Relaxed structures: P-3m1 SrMg2Sb2(0001) on Fm-3m CaS(100)

5 cells of SrMg2Sb2(0001) on 6 of CaS(100), with [1-100] along [011]; the film is strained by +2.3% and −1.5% in the plane and −0.1% along its normal. The learned potential PET-MAD placed the film on the substrate, for up to three pairs of terminations. DFT then relaxed up to 6 Å on each side of the interface, with the rest of the substrate held and the rest of the film rigid, and the same atoms of each slab alone.

The interface (42 Ca, 30 Mg, 42 S, 30 Sb and 15 Sr atoms), relaxed in r2SCAN+rVV10:
159
Lattice="-8.0386 0 0 -4.0193 -12.0579 0 0 0 53.76" pbc="T T F"
S -10.045 -10.05 6.566
S -6.026 -10.05 6.566
Ca -8.035 -8.041 6.647
Ca -4.016 -8.041 6.647
S -10.045 -6.031 6.566
S -6.026 -6.031 6.566
Ca -8.035 -4.022 6.647
Ca -4.016 -4.022 6.647
S -6.026 -2.012 6.566
S -2.006 -2.012 6.566
Ca -8.035 -0.003 6.647
Ca -4.016 -0.003 6.647
Ca -10.046 -10.049 9.406
Ca -6.027 -10.049 9.406
S -8.038 -8.039 9.44
S -4.019 -8.039 9.44
Ca -10.046 -6.03 9.406
Ca -6.027 -6.03 9.406
S -8.038 -4.02 9.44
S -4.019 -4.02 9.44
Ca -6.027 -2.01 9.406
Ca -2.007 -2.01 9.406
S -4.019 -0.001 9.44
S 0 -0.001 9.44
S -10.048 -10.048 12.263
S -6.029 -10.048 12.263
Ca -8.039 -8.039 12.263
Ca -4.019 -8.039 12.263
S -6.029 -6.029 12.263
S -2.01 -6.029 12.263
Ca -8.039 -4.019 12.263
Ca -4.019 -4.019 12.263
S -6.029 -2.01 12.263
S -2.01 -2.01 12.263
Ca -4.019 0 12.263
Ca 0 0 12.263
Ca -10.048 -10.048 15.105
Ca -6.029 -10.048 15.105
S -8.039 -8.039 15.105
S -4.019 -8.039 15.105
Ca -6.029 -6.029 15.105
Ca -2.01 -6.029 15.105
S -8.039 -4.019 15.105
S -4.019 -4.019 15.105
Ca -6.029 -2.01 15.105
Ca -2.01 -2.01 15.105
S -4.019 0 15.105
S 0 0 15.105
S -10.048 -10.048 17.947
S -6.029 -10.048 17.947
Ca -8.039 -8.039 17.947
Ca -4.019 -8.039 17.947
S -6.029 -6.029 17.947
S -2.01 -6.029 17.947
Ca -8.039 -4.019 17.947
Ca -4.019 -4.019 17.947
S -6.029 -2.01 17.947
S -2.01 -2.01 17.947
Ca -4.019 0 17.947
Ca 0 0 17.947
Ca -6.006 -2.012 20.742
Ca -2.026 -2.011 20.742
S -8.058 -12.039 20.755
Ca -6.03 -10.07 20.814
Ca -10.039 -10.032 20.788
S -8.035 -8.032 20.822
S -4.015 -8.048 20.823
Ca -6.019 -6.048 20.789
Ca -2.01 -6.01 20.814
S -8.013 -4.022 20.775
S -4.039 -4.041 20.756
S -8.013 0 20.774
S -2.072 -2.011 23.435
S -10.02 -9.998 23.643
S -6 -6.087 23.645
Ca -4.023 -4.014 23.609
Ca -8.033 -3.907 23.573
S -5.979 -2.013 23.567
Ca -8.031 -0.116 23.569
Ca -4.025 -0.012 23.607
S -6.018 -10.189 23.67
Ca -4.019 -8.119 23.684
Ca -8.039 -7.965 23.684
S -1.998 -5.895 23.671
Mg -5.814 -2.02 26.127
Mg -5.84 -11.325 26.176
Mg -9.847 -9.493 26.171
Mg -5.827 -6.605 26.172
Mg -1.82 -4.776 26.178
Sb -8.523 -2.023 26.771
Sb -8.449 -11.76 26.97
Sb -4.432 -9.043 26.973
Sb -8.451 -7.058 26.974
Sb -4.429 -4.34 26.97
Sr -11.161 -11.697 28.966
Sr -7.112 -9.269 29.046
Sr -3.092 -6.835 29.046
Sr -7.141 -4.406 28.968
Sr -3.067 -2.022 28.988
Sb -5.789 -11.669 31.003
Sb -9.808 -9.258 31.003
Sb -5.789 -6.846 31.003
Sb -1.77 -4.434 31.003
Sb -5.789 -2.023 31.003
Mg -8.496 -11.669 31.897
Mg -4.476 -9.258 31.897
Mg -8.496 -6.846 31.897
Mg -4.476 -4.435 31.897
Mg -8.496 -2.023 31.897
Mg -5.767 -11.67 33.901
Mg -9.786 -9.258 33.901
Mg -5.767 -6.847 33.901
Mg -1.748 -4.435 33.901
Mg -5.767 -2.024 33.901
Sb -8.475 -11.67 34.796
Sb -4.455 -9.258 34.796
Sb -8.475 -6.847 34.796
Sb -4.455 -4.435 34.796
Sb -8.475 -2.024 34.796
Sr -11.151 -11.671 36.808
Sr -7.131 -9.259 36.808
Sr -3.112 -6.847 36.808
Sr -7.131 -4.436 36.808
Sr -3.112 -2.024 36.808
Sb -5.789 -11.669 38.817
Sb -9.808 -9.258 38.817
Sb -5.789 -6.846 38.817
Sb -1.77 -4.434 38.817
Sb -5.789 -2.023 38.817
Mg -8.496 -11.669 39.711
Mg -4.476 -9.258 39.711
Mg -8.496 -6.846 39.711
Mg -4.476 -4.435 39.711
Mg -8.496 -2.023 39.711
Mg -5.767 -11.67 41.715
Mg -9.786 -9.258 41.715
Mg -5.767 -6.847 41.715
Mg -1.748 -4.435 41.715
Mg -5.767 -2.024 41.715
Sb -8.475 -11.67 42.61
Sb -4.455 -9.258 42.61
Sb -8.475 -6.847 42.61
Sb -4.455 -4.435 42.61
Sb -8.475 -2.024 42.61
Sr -11.165 -11.671 44.597
Sr -7.145 -9.259 44.597
Sr -3.126 -6.848 44.597
Sr -7.145 -4.436 44.597
Sr -3.126 -2.025 44.597
Sb -5.801 -11.672 46.701
Sb -9.82 -9.26 46.701
Sb -5.801 -6.849 46.701
Sb -1.781 -4.437 46.701
Sb -5.801 -2.026 46.701
Mg -8.512 -11.669 47.245
Mg -4.493 -9.258 47.245
Mg -8.512 -6.846 47.245
Mg -4.493 -4.434 47.245
Mg -8.512 -2.023 47.245

The strained slab of P-3m1 SrMg2Sb2(0001) alone (30 Mg, 30 Sb and 15 Sr atoms), relaxed in r2SCAN+rVV10:
75
Lattice="-8.0386 0 0 -4.0193 -12.0579 0 0 0 34.56" pbc="T T F"
Mg -5.755 -11.673 6.841
Mg -9.774 -9.263 6.842
Mg -5.755 -6.851 6.841
Mg -1.735 -4.44 6.842
Mg -5.754 -2.028 6.842
Sb -8.462 -11.676 7.39
Sb -4.442 -9.264 7.389
Sb -8.462 -6.852 7.389
Sb -4.443 -4.44 7.389
Sb -8.463 -2.029 7.389
Sr -11.128 -11.678 9.491
Sr -7.109 -9.265 9.491
Sr -3.09 -6.855 9.491
Sr -7.109 -4.442 9.491
Sr -3.09 -2.031 9.491
Sb -5.783 -11.677 11.477
Sb -9.803 -9.265 11.477
Sb -5.783 -6.854 11.477
Sb -1.764 -4.442 11.477
Sb -5.783 -2.031 11.477
Mg -8.49 -11.677 12.371
Mg -4.471 -9.266 12.371
Mg -8.49 -6.854 12.371
Mg -4.471 -4.443 12.371
Mg -8.49 -2.031 12.371
Mg -5.761 -11.678 14.375
Mg -9.781 -9.266 14.375
Mg -5.761 -6.855 14.375
Mg -1.742 -4.443 14.375
Mg -5.761 -2.032 14.375
Sb -8.469 -11.678 15.27
Sb -4.45 -9.266 15.27
Sb -8.469 -6.855 15.27
Sb -4.45 -4.443 15.27
Sb -8.469 -2.032 15.27
Sr -11.145 -11.679 17.282
Sr -7.126 -9.267 17.282
Sr -3.107 -6.855 17.282
Sr -7.126 -4.444 17.282
Sr -3.107 -2.032 17.282
Sb -5.783 -11.677 19.291
Sb -9.803 -9.265 19.291
Sb -5.783 -6.854 19.291
Sb -1.764 -4.442 19.291
Sb -5.783 -2.031 19.291
Mg -8.49 -11.677 20.185
Mg -4.471 -9.266 20.185
Mg -8.49 -6.854 20.185
Mg -4.471 -4.443 20.185
Mg -8.49 -2.031 20.185
Mg -5.761 -11.678 22.189
Mg -9.781 -9.266 22.189
Mg -5.761 -6.855 22.189
Mg -1.742 -4.443 22.189
Mg -5.761 -2.032 22.189
Sb -8.469 -11.678 23.084
Sb -4.45 -9.266 23.084
Sb -8.469 -6.855 23.084
Sb -4.45 -4.443 23.084
Sb -8.469 -2.032 23.084
Sr -11.159 -11.679 25.071
Sr -7.14 -9.267 25.071
Sr -3.12 -6.856 25.071
Sr -7.14 -4.444 25.071
Sr -3.12 -2.033 25.071
Sb -5.795 -11.68 27.175
Sb -9.814 -9.268 27.175
Sb -5.795 -6.857 27.175
Sb -1.776 -4.445 27.175
Sb -5.795 -2.034 27.175
Mg -8.507 -11.677 27.719
Mg -4.487 -9.266 27.719
Mg -8.507 -6.854 27.719
Mg -4.487 -4.442 27.719
Mg -8.507 -2.031 27.719
